Relaxed structures from a DFT study of these cases:
- the reaction ZnCl2* + CH3CN(g) → ZnCl2(CH3CN)* at a top Zn atom (originally bonded to 3 O) on bare wurtzite ZnO(10-10)
- the reaction ZnCl2(CH3CN)* + 2 H* (on O) → Zn vacancy holding 2 H + ZnCl2(CH3CN)(g) at a top Zn atom (originally bonded to 3 O) on bare wurtzite ZnO(10-10)
- the reaction Zn* + 2 HCl(g) + CH3CN(g) → Zn vacancy holding 2 H + ZnCl2(CH3CN)(g) at a top Zn atom (originally bonded to 3 O) on bare wurtzite ZnO(10-10)
- the etch reaction ZnO(s) + 2 HCl(g) + CH3CN(g) → ZnCl2(CH3CN)(g) + H2O(g) of bulk ZnO (P63mc)
- a top Zn atom (originally bonded to 3 O) carrying 2 Cl (the surface has 2 H on its O atoms) on bare wurtzite ZnO(10-10)
- a top Zn atom (originally bonded to 3 O) carrying 2 Cl and 1 CH3CN (the surface has 2 H on its O atoms) on bare wurtzite ZnO(10-10)

They can include metastable forms and reference structures, such as a clean host or a free molecule. Learned potentials proposed many of the starting structures, and made any amorphous part.

A slab (C2Cl2H5NO64Zn64), relaxed in r2SCAN+rVV10 with the first 64 atoms held:
138
Lattice="12.232 0 0 -5.4269 10.9622 0 0 0 30" pbc="T T F"
O 2.527 0.332 6
O 8.643 0.332 6
O 4.228 3.072 6
O 10.344 3.072 6
O -0.187 5.813 6
O 5.929 5.813 6
O 1.514 8.554 6
O 7.63 8.554 6
Zn 0.992 1.289 6.344
Zn 7.108 1.289 6.344
Zn 2.693 4.03 6.344
Zn 8.809 4.03 6.344
Zn -1.722 6.77 6.344
Zn 4.394 6.77 6.344
Zn -0.02 9.511 6.344
Zn 6.096 9.511 6.344
Zn 3.892 1.382 6.815
Zn 10.008 1.382 6.815
Zn -0.522 4.123 6.815
Zn 5.593 4.123 6.815
Zn 1.179 6.863 6.815
Zn 7.295 6.863 6.815
Zn -3.236 9.604 6.815
Zn 2.88 9.604 6.815
O 5.562 0.35 6.964
O 11.678 0.35 6.964
O 1.147 3.091 6.964
O 7.263 3.091 6.964
O 2.848 5.832 6.964
O 8.964 5.832 6.964
O -1.566 8.572 6.964
O 4.55 8.572 6.964
O 3.349 1.715 8.765
O 9.465 1.715 8.765
O -1.066 4.455 8.765
O 5.05 4.455 8.765
O 0.635 7.196 8.765
O 6.751 7.196 8.765
O -3.779 9.936 8.765
O 2.336 9.936 8.765
Zn 6.102 0.01 8.878
Zn 12.218 0.01 8.878
Zn 1.687 2.75 8.878
Zn 7.803 2.75 8.878
Zn 3.389 5.491 8.878
Zn 9.505 5.491 8.878
Zn -1.026 8.231 8.878
Zn 5.09 8.231 8.878
Zn 3.021 0.02 9.675
Zn 9.136 0.02 9.675
Zn 4.722 2.76 9.675
Zn 10.838 2.76 9.675
Zn 0.307 5.501 9.675
Zn 6.423 5.501 9.675
Zn 2.008 8.242 9.675
Zn 8.124 8.242 9.675
O 0.285 1.722 9.758
O 6.401 1.722 9.758
O 1.986 4.463 9.758
O 8.102 4.463 9.758
O -2.428 7.203 9.758
O 3.688 7.203 9.758
O -0.727 9.944 9.758
O 5.389 9.944 9.758
O 4.16 3.076 11.547
O 7.629 8.597 11.536
O 2.532 0.345 11.582
O 8.628 0.354 11.57
Zn 0.843 1.367 11.647
Zn 6.941 1.353 11.603
O 10.314 3.085 11.564
Zn 2.487 4.133 11.646
Zn 8.649 4.128 11.602
O -0.229 5.79 11.583
O 5.918 5.845 11.563
Zn -1.889 6.874 11.632
Zn 4.235 6.877 11.644
O 1.468 8.579 11.565
Zn -0.226 9.613 11.626
Zn 5.95 9.615 11.636
Zn 5.553 4.119 12.386
Zn 1.15 6.863 12.446
Zn 2.91 9.582 12.414
O 5.546 0.363 12.545
Zn 3.862 1.417 12.53
Zn 10.071 1.369 12.456
O 7.228 3.082 12.476
Zn -0.533 4.076 12.518
O 2.829 5.844 12.535
O 8.957 5.81 12.517
Zn 7.318 6.93 12.479
O 4.569 8.575 12.547
O 11.701 0.329 12.57
O 1.15 3.067 12.583
O -1.561 8.559 12.561
Zn -3.267 9.6 12.558
O 9.464 1.725 14.335
Zn 7.853 2.762 14.27
O 5.036 4.394 14.287
O 6.864 7.266 14.338
O 2.352 9.911 14.342
O -1.132 4.443 14.427
Zn 9.464 5.514 14.402
O 0.601 7.198 14.386
O -3.725 9.983 14.391
Zn 0.631 10.813 14.364
O 3.448 1.769 14.487
Zn 1.665 2.708 14.54
Zn 3.378 5.481 14.462
Zn -1.076 8.272 14.495
Zn 5.216 8.259 14.483
Zn -5.381 10.947 14.546
Zn 6.426 5.552 14.797
Zn 2.226 8.079 14.929
Zn 3.906 10.878 14.928
Zn 0.461 5.361 14.958
H -3.367 7.708 14.976
Zn -2.238 10.887 15.016
O 6.481 1.633 15.23
O 7.983 4.462 15.193
O -2.548 7.24 15.223
O 0.256 1.725 15.334
Zn 10.889 2.684 15.34
Zn 4.815 2.806 15.341
O 2.02 4.44 15.301
O 3.797 7.175 15.251
O -0.678 9.926 15.39
O 5.414 9.946 15.373
H 6.727 1.506 16.156
H -4.082 8.965 16.502
H 6.474 8.892 17.027
Zn 7.884 4.226 17.096
C 7.502 8.653 17.329
Cl 9.683 2.924 17.459
Cl 5.676 3.52 17.469
C 7.659 7.246 17.541
N 7.784 6.114 17.717
H -4.471 9.197 18.239
